Relaxed surfaces of Ag3Zn4 (P63/m)

Miller indices refer to the conventional cell with roughly a = 7.5 Å, c = 4.6 Å. A slab's termination, or an adsorbate's site, needn't be the most stable one. Unless it was free, the lattice is the bulk crystal's, which may come from another functional.

A (12-30) slab with H added as an adsorbate (48 Ag, 1 H and 64 Zn atoms), relaxed in r2SCAN with the first 56 atoms held:
113
Lattice="8.9812 0 0 0 19.673 0 0 0 22.7241" pbc="T T F"
Ag 1.123 1.389 6.053
Ag 5.613 1.389 6.053
Ag 1.123 4.305 6.198
Ag 5.613 4.305 6.198
Zn 1.123 7.033 6.238
Zn 5.613 7.033 6.238
Ag 1.123 9.769 6.211
Ag 5.613 9.769 6.211
Zn 1.123 12.662 6.187
Zn 5.613 12.662 6.187
Zn 1.123 15.407 6.197
Zn 5.613 15.407 6.197
Zn 1.123 18.247 6.195
Zn 5.613 18.247 6.195
Zn 3.368 14.053 6.507
Zn 7.859 14.053 6.507
Zn 3.368 2.84 6.594
Zn 7.859 2.84 6.594
Zn 3.368 5.68 6.621
Zn 7.859 5.68 6.621
Zn 3.368 8.384 6.698
Zn 7.859 8.384 6.698
Ag 3.368 11.366 6.728
Ag 7.859 11.366 6.728
Ag 3.368 16.75 6.702
Ag 7.859 16.75 6.702
Ag 3.368 19.621 6.881
Ag 7.859 19.621 6.881
Zn 1.123 5.633 8.549
Zn 5.613 5.633 8.549
Zn 1.123 11.238 8.518
Zn 5.613 11.238 8.518
Ag 1.123 2.702 8.56
Ag 5.613 2.702 8.56
Zn 1.123 8.414 8.551
Zn 5.613 8.414 8.551
Ag 1.123 14.067 8.563
Ag 5.613 14.067 8.563
Ag 1.123 16.925 8.611
Ag 5.613 16.925 8.611
Zn 1.123 19.668 8.566
Zn 5.613 19.668 8.566
Ag 3.368 4.284 9.127
Ag 7.859 4.284 9.127
Zn 3.368 7.019 9.177
Zn 7.859 7.019 9.177
Ag 3.368 9.746 9.204
Ag 7.859 9.746 9.204
Zn 3.368 1.376 9.256
Zn 7.859 1.376 9.256
Ag 3.368 12.631 9.328
Ag 7.859 12.631 9.328
Zn 3.368 15.463 9.288
Zn 7.859 15.463 9.288
Zn 3.368 18.295 9.283
Zn 7.859 18.295 9.283
Zn 1.126 1.395 10.94
Zn 5.61 1.395 10.94
Zn 1.132 4.214 10.917
Zn 5.604 4.214 10.917
Ag 1.133 7.042 10.879
Ag 5.602 7.042 10.879
Ag 1.124 9.924 11.014
Ag 5.612 9.924 11.014
Zn 1.124 12.649 11.026
Zn 5.612 12.649 11.026
Zn 1.129 18.275 10.969
Zn 5.607 18.275 10.969
Ag 1.143 15.388 11.089
Ag 5.593 15.388 11.089
Zn 3.368 0.022 11.621
Zn 7.859 0.008 11.627
Ag 7.859 2.765 11.6
Ag 7.859 5.618 11.644
Zn 7.859 11.25 11.645
Ag 7.859 16.95 11.639
Ag 3.368 2.715 11.685
Ag 3.368 5.583 11.667
Zn 3.368 8.421 11.69
Zn 7.859 8.421 11.682
Zn 3.368 11.251 11.659
Zn 3.368 14.04 11.68
Zn 7.859 14.043 11.661
Ag 3.368 17.011 11.733
Ag 1.117 0.064 13.293
Ag 5.619 0.064 13.293
Ag 1.106 2.948 13.532
Ag 5.63 2.948 13.532
Ag 1.125 8.293 13.479
Ag 5.61 8.293 13.479
Zn 1.124 11.295 13.547
Zn 5.612 11.295 13.547
Zn 1.122 13.973 13.634
Zn 5.613 13.973 13.634
Zn 1.123 16.808 13.58
Zn 5.613 16.808 13.58
Zn 1.121 5.618 13.823
Zn 5.615 5.618 13.823
Zn 7.859 1.435 14.008
Zn 7.859 4.293 14.038
Zn 3.368 6.997 14.038
Zn 7.859 7.012 14.034
Ag 3.368 9.893 13.995
Ag 7.859 9.895 13.984
Zn 3.368 12.619 13.98
Zn 7.859 12.62 13.968
Ag 3.368 15.362 14.046
Ag 7.859 15.363 14.014
Zn 3.368 1.55 14.139
Zn 3.368 4.275 14.074
Ag 7.859 18.282 14.116
Ag 3.368 18.264 14.265
H 3.368 0.197 15.147

A (12-30) slab with O2H added as an adsorbate (48 Ag, 1 H, 2 O and 64 Zn atoms), relaxed in r2SCAN with the first 56 atoms held:
115
Lattice="8.9812 0 0 0 19.673 0 0 0 22.7241" pbc="T T F"
Ag 1.123 1.389 6.053
Ag 5.613 1.389 6.053
Ag 1.123 4.305 6.198
Ag 5.613 4.305 6.198
Zn 1.123 7.033 6.238
Zn 5.613 7.033 6.238
Ag 1.123 9.769 6.211
Ag 5.613 9.769 6.211
Zn 1.123 12.662 6.187
Zn 5.613 12.662 6.187
Zn 1.123 15.407 6.197
Zn 5.613 15.407 6.197
Zn 1.123 18.247 6.195
Zn 5.613 18.247 6.195
Zn 3.368 14.053 6.507
Zn 7.859 14.053 6.507
Zn 3.368 2.84 6.594
Zn 7.859 2.84 6.594
Zn 3.368 5.68 6.621
Zn 7.859 5.68 6.621
Zn 3.368 8.384 6.698
Zn 7.859 8.384 6.698
Ag 3.368 11.366 6.728
Ag 7.859 11.366 6.728
Ag 3.368 16.75 6.702
Ag 7.859 16.75 6.702
Ag 3.368 19.621 6.881
Ag 7.859 19.621 6.881
Zn 1.123 5.633 8.549
Zn 5.613 5.633 8.549
Zn 1.123 11.238 8.518
Zn 5.613 11.238 8.518
Ag 1.123 2.702 8.56
Ag 5.613 2.702 8.56
Zn 1.123 8.414 8.551
Zn 5.613 8.414 8.551
Ag 1.123 14.067 8.563
Ag 5.613 14.067 8.563
Ag 1.123 16.925 8.611
Ag 5.613 16.925 8.611
Zn 1.123 19.668 8.566
Zn 5.613 19.668 8.566
Ag 3.368 4.284 9.127
Ag 7.859 4.284 9.127
Zn 3.368 7.019 9.177
Zn 7.859 7.019 9.177
Ag 3.368 9.746 9.204
Ag 7.859 9.746 9.204
Zn 3.368 1.376 9.256
Zn 7.859 1.376 9.256
Ag 3.368 12.631 9.328
Ag 7.859 12.631 9.328
Zn 3.368 15.463 9.288
Zn 7.859 15.463 9.288
Zn 3.368 18.295 9.283
Zn 7.859 18.295 9.283
Zn 1.136 1.377 10.935
Zn 5.598 1.368 10.929
Zn 1.139 4.215 10.893
Zn 5.594 4.216 10.891
Ag 1.143 7.022 10.901
Ag 5.584 7.027 10.899
Ag 1.122 9.916 11.008
Ag 5.61 9.915 11.01
Zn 1.123 12.647 11.019
Zn 5.612 12.646 11.019
Zn 1.123 18.297 10.979
Zn 5.611 18.294 10.981
Ag 1.123 15.391 11.091
Ag 5.612 15.391 11.092
Ag 7.848 2.752 11.543
Ag 7.851 5.608 11.645
Zn 7.858 11.244 11.647
Zn 3.365 0.03 11.714
Zn 7.859 0.016 11.663
Ag 3.372 2.728 11.72
Ag 3.365 5.555 11.745
Zn 3.362 8.408 11.707
Zn 7.856 8.416 11.681
Zn 3.366 11.243 11.651
Zn 3.367 14.041 11.659
Zn 7.858 14.039 11.665
Ag 3.367 16.981 11.656
Ag 7.858 16.971 11.658
Ag 1.125 0.089 13.345
Ag 5.614 0.085 13.344
Ag 1.062 2.993 13.387
Ag 5.663 2.982 13.407
Ag 1.117 8.321 13.477
Ag 5.609 8.317 13.482
Zn 1.119 11.301 13.535
Zn 5.609 11.303 13.534
Zn 1.117 13.979 13.613
Zn 5.613 13.981 13.616
Zn 1.118 16.825 13.605
Zn 5.612 16.828 13.604
Zn 5.637 5.643 13.765
Zn 1.102 5.65 13.858
Zn 7.86 1.458 14.014
Zn 7.859 7.031 14.026
Ag 3.364 9.912 13.999
Ag 7.853 9.908 13.989
Zn 3.364 12.631 13.961
Zn 7.856 12.628 13.968
Ag 3.365 15.361 14.008
Ag 7.855 15.375 14.015
Zn 7.86 4.312 14.066
Zn 3.361 7.064 14.094
Zn 3.373 1.269 14.23
Zn 3.37 4.418 14.222
Ag 3.363 18.243 14.177
Ag 7.859 18.298 14.153
O 3.442 2.838 15.44
O 2.355 2.827 16.448
H 2.891 2.797 17.252

A (0001) slab with O added as an adsorbate (12 Ag, 1 O and 16 Zn atoms), relaxed in r2SCAN with the first 14 atoms held:
29
Lattice="7.4357 0 0 -3.7179 6.4395 0 0 0 21.1359" pbc="T T F"
Zn -0.542 1.502 5.847
Zn 0 4.293 5.849
Zn 2.688 5.219 5.847
Zn -2.146 6.158 5.847
Ag 4.316 0.546 5.904
Ag 2.033 2.429 5.904
Ag 4.805 3.464 5.904
Zn 3.718 2.147 8.119
Zn 5.888 0.304 8.162
Zn 1.037 1.188 8.162
Ag -0.997 2.961 8.221
Ag 1.652 4.096 8.221
Zn 4.229 4.948 8.162
Ag -0.655 5.822 8.221
Ag 4.432 0.655 10.428
Ag 2.07 2.274 10.428
Ag 4.652 3.51 10.428
Zn -0.489 1.493 10.468
Zn 0 4.293 10.478
Zn 2.669 5.269 10.468
Zn -2.18 6.116 10.468
Ag -1.117 3.065 12.684
Ag 1.622 3.94 12.684
Ag -0.505 5.874 12.684
Zn 3.718 2.147 12.909
Zn 5.672 0.427 12.991
Zn 1.252 1.314 12.991
Zn 4.23 4.698 12.991
O 0 0 13.583

A (0001) slab with O added as an adsorbate (12 Ag, 1 O and 16 Zn atoms), relaxed in r2SCAN with the first 14 atoms held:
29
Lattice="7.4357 0 0 -3.7179 6.4395 0 0 0 21.1359" pbc="T T F"
Zn -0.542 1.502 5.847
Zn 0 4.293 5.849
Zn 2.688 5.219 5.847
Zn -2.146 6.158 5.847
Ag 4.316 0.546 5.904
Ag 2.033 2.429 5.904
Ag 4.805 3.464 5.904
Zn 3.718 2.147 8.119
Zn 5.888 0.304 8.162
Zn 1.037 1.188 8.162
Ag -0.997 2.961 8.221
Ag 1.652 4.096 8.221
Zn 4.229 4.948 8.162
Ag -0.655 5.822 8.221
Ag 4.405 0.668 10.39
Ag 2.106 2.356 10.421
Ag 4.744 3.49 10.441
Zn 2.696 5.221 10.441
Zn -0.494 1.531 10.474
Zn -0.049 4.329 10.486
Zn -2.197 6.137 10.468
Zn 5.855 0.292 12.679
Ag 1.601 4.074 12.66
Ag -0.577 5.929 12.672
Zn 1.045 1.25 12.773
Ag -0.983 2.94 12.761
Zn 3.528 2.05 12.964
Zn 4.209 5.179 12.955
O 4.474 3.485 13.69

A (12-30) slab with O added as an adsorbate (48 Ag, 1 O and 64 Zn atoms), relaxed in r2SCAN with the first 56 atoms held:
113
Lattice="8.9812 0 0 0 19.673 0 0 0 22.7241" pbc="T T F"
Ag 1.123 1.389 6.053
Ag 5.613 1.389 6.053
Ag 1.123 4.305 6.198
Ag 5.613 4.305 6.198
Zn 1.123 7.033 6.238
Zn 5.613 7.033 6.238
Ag 1.123 9.769 6.211
Ag 5.613 9.769 6.211
Zn 1.123 12.662 6.187
Zn 5.613 12.662 6.187
Zn 1.123 15.407 6.197
Zn 5.613 15.407 6.197
Zn 1.123 18.247 6.195
Zn 5.613 18.247 6.195
Zn 3.368 14.053 6.507
Zn 7.859 14.053 6.507
Zn 3.368 2.84 6.594
Zn 7.859 2.84 6.594
Zn 3.368 5.68 6.621
Zn 7.859 5.68 6.621
Zn 3.368 8.384 6.698
Zn 7.859 8.384 6.698
Ag 3.368 11.366 6.728
Ag 7.859 11.366 6.728
Ag 3.368 16.75 6.702
Ag 7.859 16.75 6.702
Ag 3.368 19.621 6.881
Ag 7.859 19.621 6.881
Zn 1.123 5.633 8.549
Zn 5.613 5.633 8.549
Zn 1.123 11.238 8.518
Zn 5.613 11.238 8.518
Ag 1.123 2.702 8.56
Ag 5.613 2.702 8.56
Zn 1.123 8.414 8.551
Zn 5.613 8.414 8.551
Ag 1.123 14.067 8.563
Ag 5.613 14.067 8.563
Ag 1.123 16.925 8.611
Ag 5.613 16.925 8.611
Zn 1.123 19.668 8.566
Zn 5.613 19.668 8.566
Ag 3.368 4.284 9.127
Ag 7.859 4.284 9.127
Zn 3.368 7.019 9.177
Zn 7.859 7.019 9.177
Ag 3.368 9.746 9.204
Ag 7.859 9.746 9.204
Zn 3.368 1.376 9.256
Zn 7.859 1.376 9.256
Ag 3.368 12.631 9.328
Ag 7.859 12.631 9.328
Zn 3.368 15.463 9.288
Zn 7.859 15.463 9.288
Zn 3.368 18.295 9.283
Zn 7.859 18.295 9.283
Zn 1.117 1.381 10.944
Zn 5.594 1.386 10.948
Zn 5.607 4.214 10.898
Ag 1.167 7.019 10.885
Ag 5.607 7.052 10.858
Zn 1.145 4.234 10.953
Ag 1.124 9.917 11.008
Ag 5.606 9.915 11.018
Zn 1.121 12.64 11.016
Zn 5.613 12.64 11.019
Zn 1.12 18.283 10.968
Zn 5.613 18.28 10.969
Ag 1.124 15.376 11.092
Ag 5.611 15.375 11.096
Ag 7.854 2.763 11.599
Ag 7.88 5.617 11.625
Zn 3.36 0.015 11.675
Zn 7.849 0.015 11.666
Ag 3.345 2.773 11.655
Zn 3.357 8.395 11.718
Zn 7.873 8.401 11.677
Zn 3.364 11.234 11.662
Zn 7.859 11.231 11.655
Zn 3.366 14.022 11.668
Zn 7.858 14.022 11.66
Ag 3.367 16.963 11.652
Ag 7.86 16.961 11.654
Ag 3.411 5.606 11.786
Ag 1.109 0.024 13.34
Ag 5.602 0.04 13.335
Zn 5.696 5.597 13.414
Ag 1.107 8.283 13.45
Ag 1.084 2.897 13.512
Ag 5.633 2.896 13.496
Ag 5.625 8.309 13.457
Zn 5.612 11.284 13.546
Zn 1.12 11.299 13.561
Zn 1.125 13.975 13.622
Zn 5.612 13.968 13.627
Zn 1.123 16.806 13.605
Zn 5.607 16.809 13.601
Zn 7.845 1.407 14.041
Ag 3.354 9.904 14.021
Ag 7.863 9.889 14.008
Zn 3.374 12.62 13.981
Zn 7.858 12.613 13.968
Ag 3.369 15.356 14.019
Ag 7.854 15.354 14.012
Zn 3.348 1.369 14.056
Zn 7.818 4.231 14.065
Zn 7.83 7.02 14.066
Zn 3.439 4.024 14.235
Zn 3.446 7.169 14.236
Ag 3.364 18.261 14.164
Ag 7.847 18.264 14.159
Zn 0.852 5.586 14.558
O 2.683 5.598 14.991

A (12-30) slab with O added as an adsorbate (48 Ag, 1 O and 64 Zn atoms), relaxed in r2SCAN with the first 56 atoms held:
113
Lattice="8.9812 0 0 0 19.673 0 0 0 22.7241" pbc="T T F"
Ag 1.123 1.389 6.053
Ag 5.613 1.389 6.053
Ag 1.123 4.305 6.198
Ag 5.613 4.305 6.198
Zn 1.123 7.033 6.238
Zn 5.613 7.033 6.238
Ag 1.123 9.769 6.211
Ag 5.613 9.769 6.211
Zn 1.123 12.662 6.187
Zn 5.613 12.662 6.187
Zn 1.123 15.407 6.197
Zn 5.613 15.407 6.197
Zn 1.123 18.247 6.195
Zn 5.613 18.247 6.195
Zn 3.368 14.053 6.507
Zn 7.859 14.053 6.507
Zn 3.368 2.84 6.594
Zn 7.859 2.84 6.594
Zn 3.368 5.68 6.621
Zn 7.859 5.68 6.621
Zn 3.368 8.384 6.698
Zn 7.859 8.384 6.698
Ag 3.368 11.366 6.728
Ag 7.859 11.366 6.728
Ag 3.368 16.75 6.702
Ag 7.859 16.75 6.702
Ag 3.368 19.621 6.881
Ag 7.859 19.621 6.881
Zn 1.123 5.633 8.549
Zn 5.613 5.633 8.549
Zn 1.123 11.238 8.518
Zn 5.613 11.238 8.518
Ag 1.123 2.702 8.56
Ag 5.613 2.702 8.56
Zn 1.123 8.414 8.551
Zn 5.613 8.414 8.551
Ag 1.123 14.067 8.563
Ag 5.613 14.067 8.563
Ag 1.123 16.925 8.611
Ag 5.613 16.925 8.611
Zn 1.123 19.668 8.566
Zn 5.613 19.668 8.566
Ag 3.368 4.284 9.127
Ag 7.859 4.284 9.127
Zn 3.368 7.019 9.177
Zn 7.859 7.019 9.177
Ag 3.368 9.746 9.204
Ag 7.859 9.746 9.204
Zn 3.368 1.376 9.256
Zn 7.859 1.376 9.256
Ag 3.368 12.631 9.328
Ag 7.859 12.631 9.328
Zn 3.368 15.463 9.288
Zn 7.859 15.463 9.288
Zn 3.368 18.295 9.283
Zn 7.859 18.295 9.283
Zn 1.131 1.358 10.949
Zn 1.132 4.212 10.927
Zn 5.605 4.209 10.918
Ag 1.159 7.049 10.892
Ag 5.546 7.038 10.9
Zn 5.626 1.383 10.953
Ag 1.119 9.94 11.001
Ag 5.615 9.933 11.001
Zn 1.124 12.654 11.027
Zn 5.615 12.651 11.019
Zn 1.125 18.282 10.966
Zn 5.605 18.299 10.979
Ag 1.125 15.39 11.092
Ag 5.614 15.389 11.084
Ag 3.36 2.721 11.63
Ag 7.905 2.756 11.592
Ag 7.842 5.648 11.603
Zn 3.36 0.03 11.723
Zn 7.853 0.004 11.655
Zn 7.853 8.447 11.679
Zn 3.358 8.451 11.697
Zn 3.371 11.255 11.66
Zn 7.856 11.262 11.654
Zn 3.373 14.045 11.663
Zn 7.859 14.045 11.67
Ag 3.368 16.976 11.652
Ag 7.857 16.966 11.659
Ag 3.346 5.539 11.772
Ag 1.111 0.025 13.337
Ag 5.606 0.065 13.344
Ag 5.659 2.964 13.42
Ag 1.04 2.95 13.51
Ag 1.109 8.38 13.48
Ag 5.6 8.36 13.469
Zn 5.604 11.317 13.549
Zn 1.077 5.697 13.583
Zn 5.672 5.674 13.614
Zn 1.113 11.322 13.556
Zn 1.113 13.99 13.627
Zn 5.605 13.989 13.608
Zn 1.114 16.822 13.625
Zn 5.608 16.815 13.608
Zn 7.84 1.416 14.028
Zn 7.848 4.336 14.026
Zn 7.849 7.068 14.017
Ag 3.361 9.937 14.024
Ag 7.843 9.932 14.006
Zn 3.357 12.643 13.98
Zn 7.846 12.641 13.981
Ag 3.361 15.363 14.018
Ag 7.85 15.373 14.027
Zn 3.352 7.103 14.061
Ag 3.366 18.226 14.185
Ag 7.844 18.279 14.171
Zn 3.41 1.188 14.304
Zn 3.502 4.532 14.306
O 2.894 2.876 14.861

A (12-30) slab (48 Ag and 64 Zn atoms), relaxed in r2SCAN with the first 56 atoms held:
112
Lattice="8.9812 0 0 0 19.673 0 0 0 22.7241" pbc="T T F"
Ag 1.123 1.389 6.053
Ag 5.613 1.389 6.053
Ag 1.123 4.305 6.198
Ag 5.613 4.305 6.198
Zn 1.123 7.033 6.238
Zn 5.613 7.033 6.238
Ag 1.123 9.769 6.211
Ag 5.613 9.769 6.211
Zn 1.123 12.662 6.187
Zn 5.613 12.662 6.187
Zn 1.123 15.407 6.197
Zn 5.613 15.407 6.197
Zn 1.123 18.247 6.195
Zn 5.613 18.247 6.195
Zn 3.368 14.053 6.507
Zn 7.859 14.053 6.507
Zn 3.368 2.84 6.594
Zn 7.859 2.84 6.594
Zn 3.368 5.68 6.621
Zn 7.859 5.68 6.621
Zn 3.368 8.384 6.698
Zn 7.859 8.384 6.698
Ag 3.368 11.366 6.728
Ag 7.859 11.366 6.728
Ag 3.368 16.75 6.702
Ag 7.859 16.75 6.702
Ag 3.368 19.621 6.881
Ag 7.859 19.621 6.881
Zn 1.123 5.633 8.549
Zn 5.613 5.633 8.549
Zn 1.123 11.238 8.518
Zn 5.613 11.238 8.518
Ag 1.123 2.702 8.56
Ag 5.613 2.702 8.56
Zn 1.123 8.414 8.551
Zn 5.613 8.414 8.551
Ag 1.123 14.067 8.563
Ag 5.613 14.067 8.563
Ag 1.123 16.925 8.611
Ag 5.613 16.925 8.611
Zn 1.123 19.668 8.566
Zn 5.613 19.668 8.566
Ag 3.368 4.284 9.127
Ag 7.859 4.284 9.127
Zn 3.368 7.019 9.177
Zn 7.859 7.019 9.177
Ag 3.368 9.746 9.204
Ag 7.859 9.746 9.204
Zn 3.368 1.376 9.256
Zn 7.859 1.376 9.256
Ag 3.368 12.631 9.328
Ag 7.859 12.631 9.328
Zn 3.368 15.463 9.288
Zn 7.859 15.463 9.288
Zn 3.368 18.295 9.283
Zn 7.859 18.295 9.283
Zn 1.123 1.389 10.945
Zn 5.614 1.382 10.943
Zn 1.123 4.209 10.921
Zn 5.614 4.212 10.924
Ag 1.122 7.041 10.875
Ag 5.614 7.04 10.88
Ag 1.123 9.919 11.016
Ag 5.614 9.917 11.02
Zn 1.124 12.647 11.024
Zn 5.614 12.646 11.022
Zn 1.123 18.29 10.969
Zn 5.614 18.286 10.972
Ag 1.123 15.385 11.093
Ag 5.614 15.385 11.093
Ag 3.373 2.757 11.616
Ag 7.856 2.757 11.618
Zn 3.368 0.013 11.657
Zn 7.86 0.013 11.657
Ag 3.37 5.606 11.652
Ag 7.858 5.605 11.654
Zn 3.368 8.421 11.688
Zn 7.859 8.42 11.691
Zn 3.369 11.243 11.653
Zn 7.859 11.244 11.652
Zn 3.369 14.033 11.67
Zn 7.859 14.032 11.671
Ag 3.368 16.966 11.657
Ag 7.86 16.966 11.657
Ag 1.124 0.064 13.333
Ag 5.615 0.066 13.334
Ag 1.124 2.931 13.548
Ag 1.122 8.293 13.48
Ag 5.613 8.28 13.484
Zn 1.122 11.287 13.542
Zn 5.612 11.294 13.538
Ag 5.616 2.936 13.554
Zn 1.121 13.972 13.621
Zn 5.612 13.975 13.625
Zn 1.123 16.82 13.6
Zn 5.614 16.821 13.601
Zn 1.124 5.61 13.846
Zn 5.616 5.608 13.881
Zn 3.371 1.427 14.022
Zn 7.859 1.428 14.022
Zn 3.369 4.277 14.045
Zn 7.862 4.281 14.048
Zn 3.366 7 14.037
Zn 7.863 6.999 14.037
Ag 3.371 9.891 13.993
Ag 7.854 9.891 13.99
Zn 3.365 12.617 13.972
Zn 7.857 12.617 13.973
Ag 3.366 15.364 14.019
Ag 7.859 15.365 14.019
Ag 3.369 18.282 14.153
Ag 7.86 18.282 14.153
